Relaxed surfaces of W3ZnIr2C (Fd-3m)

Miller indices refer to the conventional cell with roughly a = 11.4 Å. A slab's termination, or an adsorbate's site, needn't be the most stable one. Unless it was free, the lattice is the bulk crystal's, which may come from another functional.

A (111) slab (8 C, 16 Ir, 24 W and 8 Zn atoms), relaxed in PBEsol with the first 21 atoms held:
56
Lattice="8.0736 0 0 -4.0368 6.9919 0 0 0 27.0012" pbc="T T F"
W 2.018 1.62 11.169
W 0.393 4.434 11.169
W 3.643 4.434 11.169
Ir -2.018 4.18 12.556
Ir -3.445 6.65 12.556
Ir -0.592 6.65 12.556
W -0.393 2.104 12.817
W 4.43 2.104 12.817
W 2.018 6.281 12.817
Ir 2.018 3.496 13.039
Zn 2.018 1.165 13.962
C 6.055 1.165 13.962
Zn 0 4.661 13.962
Zn 4.037 4.661 13.962
Ir -2.018 5.827 14.885
W 4.43 0.227 15.107
W 7.68 0.227 15.107
W 6.055 3.042 15.107
Ir 0.592 2.672 15.368
Ir 3.445 2.672 15.368
Ir 2.018 5.143 15.368
Zn 4.05 0.007 7.383
Zn 8.061 0.007 7.383
Zn 6.055 3.481 7.383
C 2.018 3.496 7.759
Ir 6.055 1.165 8.096
W 0.452 2.592 8.646
W 3.585 2.592 8.646
W 2.018 5.305 8.646
Ir 2.018 0.449 8.805
Ir -0.621 5.02 8.805
Ir 4.658 5.02 8.805
W 4.655 0.357 10.289
W 7.456 0.357 10.289
W 6.055 2.783 10.289
C 0.035 2.351 10.717
C 4.002 2.351 10.717
Zn -2.018 5.827 10.67
C 2.018 5.786 10.717
W 2.018 0.746 16.721
W -0.363 4.871 16.721
W 4.4 4.871 16.721
C 4.08 0.025 17.155
C 8.03 0.025 17.155
C 6.055 3.446 17.155
Zn 2.018 3.496 17.248
W -0.311 2.151 17.92
W 4.347 2.151 17.92
W 2.018 6.185 17.92
W -2.018 4.233 18.975
W -3.398 6.623 18.975
W -0.638 6.623 18.975
Ir 2.018 1.925 19.211
Ir 0.658 4.281 19.211
Ir 3.379 4.281 19.211
Ir 6.055 1.165 19.526

A (111) slab (8 C, 16 Ir, 24 W and 8 Zn atoms), relaxed in PBEsol with the first 18 atoms held:
56
Lattice="8.0736 0 0 -4.0368 6.9919 0 0 0 27.9241" pbc="T T F"
Ir -0.592 1.989 12.556
Ir 4.629 1.989 12.556
Ir 2.018 6.51 12.556
W 2.018 1.62 12.817
W 0.393 4.434 12.817
W 3.643 4.434 12.817
Ir -2.018 5.827 13.039
Zn 0 0 13.962
Zn 4.037 0 13.962
Zn -2.018 3.496 13.962
C 2.018 3.496 13.962
Ir 6.055 1.165 14.885
W 0.393 2.558 15.107
W 3.643 2.558 15.107
W 2.018 5.372 15.107
Ir 2.018 0.482 15.368
Ir -0.592 5.003 15.368
Ir 4.629 5.003 15.368
C -2.018 5.827 7.798
Ir 2.018 3.496 8.358
Ir 4.722 0.395 8.765
Ir 7.389 0.395 8.765
W 2.018 0.565 8.816
Ir 6.055 2.705 8.765
W -0.52 4.962 8.816
W 4.557 4.962 8.816
W 0.326 2.519 10.053
W 3.711 2.519 10.053
W 2.018 5.451 10.053
Zn 6.055 1.165 10.709
C 2.018 1.212 10.763
C 0.04 4.638 10.763
C 3.997 4.638 10.763
W -2.018 3.929 11.159
W -3.662 6.776 11.159
W -0.375 6.776 11.159
W 4.419 0.22 16.759
W 7.692 0.22 16.759
W 6.055 3.055 16.759
C 0.015 2.339 17.199
C 4.022 2.339 17.199
C 2.018 5.809 17.199
Zn -2.018 5.827 17.28
W 2.018 1.607 17.761
W 0.383 4.44 17.761
W 3.654 4.44 17.761
W -0.601 1.983 19.082
W 4.638 1.983 19.082
W 2.018 6.521 19.082
Ir -2.018 4.224 19.216
Ir -3.406 6.628 19.216
Ir -0.631 6.628 19.216
Ir 2.018 3.496 19.543
Zn 2.018 1.295 20.593
Zn 0.112 4.596 20.593
Zn 3.925 4.596 20.593

A (100) slab (8 C, 16 Ir, 24 W and 8 Zn atoms), relaxed in PBEsol:
56
Lattice="8.0736 0 0 0 8.0736 0 0 0 26.1578" pbc="T T F"
W 4.524 2.202 7.847
W 7.586 5.872 7.847
Zn 1.712 2.176 8.099
Zn 2.325 5.897 8.099
Ir 3.266 0.152 8.352
Ir 0.771 7.921 8.352
W 6.055 0 8.64
C 6.202 2.098 8.882
C 5.908 5.975 8.882
Ir 3.411 3.936 9.15
Ir 0.626 4.137 9.15
W 6.055 4.037 9.684
W 7.75 1.536 10.17
W 4.36 6.538 10.17
W 4.445 1.51 10.354
W 7.665 6.564 10.354
Ir 2.035 2.594 11.005
Ir 2.002 5.479 11.005
W 2.018 0 11.267
Zn 4.057 4.047 11.596
Zn 8.054 4.026 11.596
C 7.98 0.048 11.729
C 4.13 8.026 11.729
Ir 6.071 2.57 12.089
Ir 6.04 5.504 12.089
W 6.055 0 12.759
W 0.444 1.6 13.045
W 3.593 6.473 13.045
W 3.619 1.574 13.113
W 0.418 6.499 13.113
W 2.018 4.037 13.399
Ir 4.588 4.021 14.069
Ir 7.522 4.052 14.069
C 2.066 2.112 14.429
C 1.97 5.962 14.429
Zn 6.045 2.038 14.561
Zn 6.066 6.035 14.561
W 2.018 0 14.891
Ir 7.498 0.017 15.153
Ir 4.613 8.057 15.153
W 0.509 2.427 15.804
W 3.528 5.647 15.804
W 3.554 2.342 15.988
W 0.483 5.732 15.988
W 6.055 4.037 16.473
Ir 6.156 1.392 17.008
Ir 5.955 6.681 17.008
C 4.117 3.89 17.276
C 7.994 4.184 17.276
W 2.018 4.037 17.518
Ir 1.866 1.247 17.806
Ir 2.171 6.826 17.806
Zn 4.195 0.306 18.059
Zn 7.916 7.767 18.059
W 7.89 2.506 18.311
W 4.22 5.568 18.311

A (110) slab (12 C, 24 Ir, 36 W and 12 Zn atoms), relaxed in PBEsol with the first 28 atoms held:
84
Lattice="8.0736 0 0 0 11.4178 0 0 0 25.424" pbc="T T F"
C 0 0 11.407
C 4.037 0 11.407
W 2.018 0.871 11.407
Ir 0.592 3.273 11.407
Ir 3.445 3.273 11.407
W 6.055 3.725 11.407
Zn 0 5.709 11.407
Zn 4.037 5.709 11.407
W 2.018 7.692 11.407
Ir 4.629 8.145 11.407
Ir 7.482 8.145 11.407
W 6.055 10.547 11.407
Ir 2.018 5.29 12.833
Ir 6.055 6.128 12.833
W 4.43 1.427 13.032
W 7.68 1.427 13.032
W 0.393 9.991 13.032
W 3.643 9.991 13.032
Zn 2.018 2.854 13.425
C 6.055 2.854 13.425
C 2.018 8.563 13.425
Zn 6.055 8.563 13.425
W 4.43 4.282 13.819
W 7.68 4.282 13.819
W 0.393 7.136 13.819
W 3.643 7.136 13.819
Ir 2.018 0.419 14.017
Ir 6.055 10.999 14.017
Zn 0 0 7.006
Zn 4.037 0 7.006
Ir 0.563 2.46 7.415
Ir 3.473 2.46 7.415
C 0 5.709 7.436
C 4.037 5.709 7.436
Ir 4.6 8.958 7.415
Ir 7.51 8.958 7.415
W 2.018 5.12 7.596
W 6.055 6.298 7.596
W 6.055 1.938 7.68
W 2.018 9.48 7.68
Ir 2.018 0.489 8.537
Ir 6.055 10.929 8.537
W 4.568 4.225 8.896
W 7.542 4.225 8.896
W 0.532 7.193 8.896
W 3.505 7.193 8.896
Zn 2.018 2.861 9.384
Zn 6.055 8.557 9.384
C 6.055 2.786 9.517
C 2.018 8.632 9.517
W 4.432 1.368 9.835
W 7.678 1.368 9.835
W 0.395 10.049 9.835
W 3.641 10.049 9.835
Ir 2.018 5.26 10.035
Ir 6.055 6.158 10.035
C 0 5.709 15.337
C 4.037 5.709 15.337
W 6.055 2.156 15.424
W 2.018 9.262 15.424
Zn 0 0 15.453
Zn 4.037 0 15.453
W 2.018 4.788 15.481
W 6.055 6.629 15.481
Ir 0.72 2.433 15.556
Ir 3.316 2.433 15.556
Ir 4.757 8.985 15.556
Ir 7.353 8.985 15.556
W 4.637 4.381 16.854
W 7.473 4.381 16.854
W 0.6 7.036 16.854
W 3.436 7.036 16.854
Ir 2.018 0.441 17.087
Ir 6.055 10.977 17.087
W 4.536 1.584 17.581
W 7.574 1.584 17.581
C 6.055 2.98 17.608
C 2.018 8.438 17.608
W 0.499 9.834 17.581
W 3.538 9.834 17.581
Ir 2.018 5.052 17.92
Ir 6.055 6.366 17.92
Zn 2.018 2.643 18.263
Zn 6.055 8.775 18.263

A (211) slab (20 C, 40 Ir, 60 W and 20 Zn atoms), relaxed in PBEsol with the first 52 atoms held:
140
Lattice="8.0736 0 0 0 19.7762 0 0 0 26.3932" pbc="T T F"
W 4.43 9.385 11.093
W 7.68 9.385 11.093
W 4.43 14.329 11.093
W 7.68 14.329 11.093
Ir 4.629 1.406 11.208
Ir 7.482 1.406 11.208
Ir 2.018 7.998 11.348
W 2.018 1.145 11.577
W 2.018 15.977 11.577
C 2.018 3.296 12.031
Zn 6.055 3.296 12.031
Ir 6.055 7.515 12.031
Zn 2.018 13.184 12.031
C 6.055 13.184 12.031
Ir 6.055 18.853 12.031
W 2.018 5.447 12.485
W 2.018 10.391 12.485
Ir 2.018 18.37 12.715
Ir 4.629 5.186 12.855
Ir 7.482 5.186 12.855
W 4.43 12.039 12.97
W 7.68 12.039 12.97
W 4.43 16.983 12.97
W 7.68 16.983 12.97
Zn 0 0 13.197
Zn 4.037 0 13.197
C 0 9.888 13.197
C 4.037 9.888 13.197
W 0.393 2.793 13.424
W 3.643 2.793 13.424
W 0.393 7.737 13.424
W 3.643 7.737 13.424
Ir 0.592 14.59 13.538
Ir 3.445 14.59 13.538
Ir 6.055 1.406 13.678
W 6.055 9.385 13.908
W 6.055 14.329 13.908
Ir 2.018 0.923 14.362
C 2.018 6.592 14.362
Zn 6.055 6.592 14.362
Ir 2.018 12.261 14.362
Zn 2.018 16.48 14.362
C 6.055 16.48 14.362
W 6.055 3.799 14.816
W 6.055 18.631 14.816
Ir 6.055 11.778 15.046
Ir 0.592 18.37 15.185
Ir 3.445 18.37 15.185
W 0.393 5.447 15.3
W 3.643 5.447 15.3
W 0.393 10.391 15.3
W 3.643 10.391 15.3
Zn 2.018 6.506 7.168
Ir 6.055 12.185 7.563
Zn 0.098 13.477 8.008
Zn 3.939 13.477 8.008
Ir 2.018 11.72 8.206
Ir 4.728 18.263 8.179
Ir 7.383 18.263 8.179
C 6.055 5.953 8.283
C 4.142 3.1 8.408
C 7.968 3.1 8.408
W 2.018 3.344 8.391
W 4.19 5.193 8.414
W 7.92 5.193 8.414
W 2.018 18.27 8.438
W 4.466 10.418 8.53
W 7.644 10.418 8.53
Ir 0.493 8.004 8.709
Ir 3.544 8.004 8.709
W 0.565 1.121 8.885
W 3.472 1.121 8.885
Ir 6.055 14.621 8.904
W 0.54 16.133 9.075
W 3.497 16.133 9.075
W 6.055 2.78 9.228
W 6.055 7.746 9.256
Zn 6.055 0.168 9.447
Ir 2.018 5.808 9.622
Ir 2.018 14.042 9.557
Zn 2.018 9.779 9.661
C 6.055 9.949 9.804
C 2.018 19.69 9.869
W 6.055 12.234 10.116
W 6.055 16.988 10.089
Ir 6.055 5.159 10.317
Ir 0.584 11.834 10.441
Ir 3.453 11.834 10.441
W 0.461 3.751 10.623
W 3.576 3.751 10.623
W 0.325 18.629 10.691
W 3.712 18.629 10.691
Zn 4.049 6.613 10.84
Zn 8.061 6.613 10.84
C 4.079 16.49 10.962
C 8.031 16.49 10.962
C 4.103 3.326 15.43
C 8.007 3.326 15.43
Zn 4.109 13.224 15.535
Zn 8.002 13.224 15.535
W 2.018 3.121 15.71
W 4.354 1.187 15.75
W 7.756 1.187 15.75
W 4.511 16.016 15.784
W 7.599 16.016 15.784
Ir 4.664 7.927 15.973
Ir 7.446 7.927 15.973
Ir 2.018 14.527 16.053
W 2.018 7.638 16.207
C 6.055 0.114 16.535
C 2.018 9.84 16.592
Zn 6.055 10.03 16.777
Ir 6.055 5.488 16.949
Zn 2.018 19.616 16.871
W 2.018 11.941 17.046
Ir 6.055 13.895 17.14
W 2.018 16.949 17.173
W 4.134 3.657 17.467
W 7.977 3.657 17.467
W 4.609 18.694 17.526
W 7.501 18.694 17.526
Ir 2.018 5.249 17.607
Ir 4.443 11.822 17.609
Ir 7.667 11.822 17.609
W 6.055 1.65 17.946
W 0.427 9.322 17.864
W 3.609 9.322 17.864
W 0.275 14.636 17.879
W 3.762 14.636 17.879
W 6.055 16.398 17.966
C 0.091 16.71 17.974
C 3.946 16.71 17.974
C 6.055 3.736 18.108
Ir 6.055 8.074 18.216
Ir 0.601 1.239 18.278
Ir 3.436 1.239 18.278
Zn 4.156 6.4 18.37
Zn 7.955 6.4 18.37
Ir 2.018 7.64 18.865
Zn 2.018 3.186 19.105

A (331) slab (16 C, 32 Ir, 48 W and 16 Zn atoms), relaxed in PBEsol with the first 46 atoms held:
112
Lattice="8.0736 0 0 4.0368 17.596 0 0 0 25.4349" pbc="T T F"
W 3.643 8.425 10.717
W 8.467 8.425 10.717
Ir 8.666 15.336 10.758
Ir 11.518 15.336 10.758
W 6.055 14.896 10.862
W 4.43 2.688 11.261
W 7.68 2.688 11.261
Zn 2.018 4.167 11.317
C 6.055 4.167 11.317
Zn 4.037 12.965 11.317
Zn 8.074 12.965 11.317
W 4.43 5.647 11.372
W 7.68 5.647 11.372
W 10.092 11.035 11.772
Ir 4.629 10.595 11.875
Ir 7.482 10.595 11.875
W 4.43 17.506 11.916
W 7.68 17.506 11.916
W 6.055 8.257 12.426
Ir 2.018 1.932 12.452
Ir 6.055 1.118 12.644
C 4.037 7.409 12.626
C 8.074 7.409 12.626
Ir 10.092 13.7 12.609
C 6.055 16.207 12.626
Zn 10.092 16.207 12.626
W 2.018 6.561 12.826
Ir 6.055 12.885 12.801
W 4.43 14.908 13.337
W 7.68 14.908 13.337
Ir 3.445 4.223 13.377
Ir 8.666 4.223 13.377
W 6.055 3.783 13.481
Zn 4.037 1.852 13.936
Zn 8.074 1.852 13.936
W 3.643 9.171 13.881
W 8.467 9.171 13.881
Zn 6.055 10.65 13.936
C 10.092 10.65 13.936
W 3.643 12.13 13.991
W 8.467 12.13 13.991
W 6.055 17.518 14.391
W 4.43 6.393 14.535
W 7.68 6.393 14.535
Ir 8.666 17.077 14.495
Ir 11.518 17.077 14.495
Zn 2.019 3.069 7.312
Ir 2.02 0.607 7.463
Ir 10.092 17.566 7.577
Ir 4.492 8.883 8.226
Ir 7.618 8.883 8.226
Zn 10.092 15.177 8.283
Zn 4.101 6.386 8.419
Zn 8.01 6.386 8.419
W 2.018 8.517 8.531
C 6.056 15.457 8.503
W 4.733 2.029 8.564
W 7.375 2.03 8.565
W 4.387 16.871 8.763
W 7.725 16.87 8.763
W 4.539 14.05 8.86
W 7.572 14.049 8.86
Ir 3.376 4.145 9.207
Ir 8.735 4.144 9.206
W 6.055 4.368 9.348
W 3.594 11.005 9.408
W 8.516 11.005 9.408
Ir 10.092 13.077 9.655
W 2.018 1.743 9.759
Ir 6.055 7.256 9.84
Ir 6.055 12.226 9.837
Zn 6.055 9.763 9.955
C 4.056 0.904 10.092
C 8.055 0.904 10.092
Ir 2.018 6.386 10.077
C 10.092 9.757 10.124
W 10.092 17.582 10.216
W 10.092 14.856 15.026
C 6.055 5.099 15.13
C 4.024 13.91 15.136
C 8.087 13.911 15.136
Ir 2.019 2.577 15.171
Zn 2.018 5.081 15.237
Ir 6.056 8.456 15.241
Ir 2.018 7.574 15.349
W 6.056 13.146 15.312
Ir 6.055 1.558 15.436
W 4.53 3.867 16
W 7.579 3.867 16.001
Ir 4.689 10.65 16.001
Ir 7.421 10.651 16.002
W 10.092 10.916 16.02
W 4.734 15.571 16.253
W 7.375 15.571 16.252
W 0.483 0.991 16.559
W 3.553 0.99 16.559
C 6.054 17.19 16.639
W 6.055 6.342 16.729
Zn 3.94 8.423 16.822
Zn 8.171 8.423 16.822
W 3.909 12.916 16.912
W 8.204 12.917 16.912
Zn 10.092 17.022 17.009
Ir 3.438 5.936 17.069
Ir 8.672 5.937 17.069
W 2.018 3.428 17.505
C 10.093 12.425 17.478
Ir 10.093 14.529 17.504
W 6.055 2.444 17.652
C 3.967 2.711 17.784
C 8.142 2.711 17.784
Ir 6.056 13.769 17.951

A (311) slab (12 C, 24 Ir, 36 W and 12 Zn atoms), relaxed in PBEsol with the first 28 atoms held:
84
Lattice="8.0736 0 0 -4.0368 13.3886 0 0 0 24.3969" pbc="T T F"
Ir 2.018 5.834 10.846
W 0.393 10.093 10.813
W 3.643 10.093 10.813
Zn 2.018 0.609 11.075
C 6.055 0.609 11.075
Zn 0 7.303 11.075
Zn 4.037 7.303 11.075
W -0.393 4.513 11.338
W 4.43 4.513 11.338
Ir -2.018 8.772 11.305
W -2.018 11.326 12.009
Ir 2.018 8.415 12.062
W 0.393 13.033 12.198
W 3.643 13.033 12.198
Ir 0.592 2.256 12.315
Ir 3.445 2.256 12.315
W 6.055 2.063 12.724
Zn 2.018 4.26 12.797
C 6.055 4.26 12.797
C 0 10.954 12.797
C 4.037 10.954 12.797
W 6.055 6.457 12.869
Ir 0.592 6.264 13.278
Ir 3.445 6.264 13.278
W -0.393 8.876 13.395
W 4.43 8.876 13.395
Ir 2.018 0.105 13.531
W 2.018 10.583 13.584
Zn 0.121 13.278 7.212
Zn 3.915 13.278 7.212
Zn 6.055 6.562 7.444
Ir -2.018 11.918 7.542
Ir 6.055 1.469 7.704
W 0.206 2.698 7.728
W 3.83 2.698 7.728
W 0.412 10.617 8.175
W 3.625 10.617 8.175
Ir 2.018 1.114 8.331
C 2.018 6.327 8.561
Ir -0.513 8.272 8.741
Ir 4.55 8.272 8.741
W 0.21 5.578 8.802
W 3.827 5.578 8.802
W 6.055 3.742 9.063
W 2.018 8.199 9.313
Zn -2.018 10.231 9.306
W 2.018 12.683 9.319
C 0.059 3.598 9.525
C 3.978 3.598 9.525
C 2.018 10.433 9.472
Ir -3.426 12.385 9.755
Ir -0.611 12.385 9.755
W -0.453 1.559 10
W 4.49 1.559 10
Ir 6.055 6.264 10.003
W 2.018 3.24 10.199
W -0.484 4.063 14.274
W 4.52 4.063 14.274
C -2.018 7.885 14.408
Ir 2.018 13.073 14.443
Zn -0.073 1.264 14.471
Zn 4.11 1.264 14.471
Zn 2.018 7.919 14.473
Ir 2.018 2.646 14.806
W -0.311 11.737 14.779
W 4.348 11.737 14.779
W 2.018 5.29 15.531
W -0.509 6.97 15.625
W 4.546 6.97 15.625
W -2.018 9.66 15.608
Ir 0.614 9.415 15.851
Ir 3.423 9.415 15.851
Ir 6.055 2.159 15.969
C -2.018 11.607 16.096
W 2.018 0.217 16.165
W 6.055 4.784 16.376
C 0.081 5.092 16.376
C 3.955 5.092 16.376
W 0.265 3.058 16.548
W 3.772 3.058 16.548
Ir 4.504 0.168 16.645
Ir 7.606 0.168 16.645
Zn 2.018 11.446 16.613
Ir 2.018 7.428 16.872

A (111) slab (16 C, 32 Ir, 48 W and 16 Zn atoms), relaxed in PBEsol with the first 36 atoms held:
112
Lattice="8.0736 0 0 0 13.9839 0 0 0 27.9241" pbc="T T F"
Ir 2.018 4.18 12.556
Ir 0.592 6.65 12.556
Ir 3.445 6.65 12.556
Ir 6.055 11.172 12.556
Ir 4.629 13.642 12.556
Ir 7.482 13.642 12.556
W 0.393 2.104 12.817
W 3.643 2.104 12.817
W 6.055 6.281 12.817
W 4.43 9.096 12.817
W 7.68 9.096 12.817
W 2.018 13.273 12.817
Ir 6.055 3.496 13.039
Ir 2.018 10.488 13.039
C 2.018 1.165 13.962
Zn 6.055 1.165 13.962
Zn 0 4.661 13.962
Zn 4.037 4.661 13.962
Zn 2.018 8.157 13.962
C 6.055 8.157 13.962
Zn 0 11.653 13.962
Zn 4.037 11.653 13.962
Ir 2.018 5.827 14.885
Ir 6.055 12.819 14.885
W 0.393 0.227 15.107
W 3.643 0.227 15.107
W 2.018 3.042 15.107
W 4.43 7.219 15.107
W 7.68 7.219 15.107
W 6.055 10.034 15.107
Ir 4.629 2.672 15.368
Ir 7.482 2.672 15.368
Ir 6.055 5.143 15.368
Ir 0.592 9.664 15.368
Ir 3.445 9.664 15.368
Ir 2.018 12.135 15.368
Zn 2.018 3.79 7.559
Zn 4.605 7.829 7.633
Zn 7.505 7.829 7.633
Ir 6.055 10.079 8.03
C 6.055 2.795 8.142
Ir 2.018 1.283 8.276
Ir 0.436 5.543 8.494
Ir 3.601 5.543 8.494
Ir 4.644 12.329 8.485
Ir 7.466 12.329 8.485
Ir 2.018 7.77 8.713
Ir 6.055 0.78 8.759
W 4.158 2.813 8.79
W 7.953 2.813 8.79
W 2.018 12.336 8.842
W 6.055 4.84 8.851
W 0.556 9.992 8.907
W 3.481 9.992 8.907
W 0.368 0.268 10.111
W 3.669 0.268 10.111
W 4.563 7.278 10.277
W 7.548 7.278 10.277
W 6.055 9.551 10.384
Zn 2.018 5.728 10.481
Zn 6.055 12.743 10.534
W 2.018 2.469 10.652
C 6.055 5.795 10.728
C 4.134 2.284 10.771
C 7.976 2.284 10.771
C 0.066 9.309 10.775
C 3.971 9.309 10.775
C 2.018 12.844 10.767
W 4.421 4.405 11.105
W 7.69 4.405 11.105
W 6.055 1.526 11.239
W 2.018 8.563 11.165
W 0.388 11.432 11.157
W 3.649 11.432 11.157
W 6.055 0.76 16.727
W 4.411 11.882 16.725
W 7.699 11.882 16.725
W 0.408 4.893 16.783
W 3.629 4.893 16.783
W 2.018 7.723 16.753
C 0.02 0.032 17.171
C 4.016 0.032 17.171
C 2.018 3.505 17.234
C 4.067 7.043 17.19
C 8.043 7.043 17.19
C 6.055 10.502 17.178
Zn 6.055 3.485 17.251
Zn 2.018 10.383 17.308
W 6.055 6.146 17.746
W 4.457 9.134 17.751
W 7.654 9.134 17.751
W 0.419 2.105 17.859
W 3.617 2.105 17.859
W 2.018 13.235 17.865
W 2.018 4.664 19.02
W 4.697 13.529 18.987
W 7.413 13.529 18.987
W 6.055 11.091 19.096
Ir 6.055 1.871 19.15
Ir 4.649 4.198 19.187
Ir 7.461 4.198 19.187
W 0.135 6.791 19.227
W 3.902 6.791 19.227
Ir 0.697 11.307 19.181
Ir 3.34 11.307 19.181
Ir 2.018 8.63 19.284
Ir 2.018 1.109 19.521
Ir 6.055 8.129 19.701
C 2.018 6.6 19.902
Zn 6.055 5.778 20.645
Zn 4.164 9.427 20.61
Zn 7.946 9.427 20.61
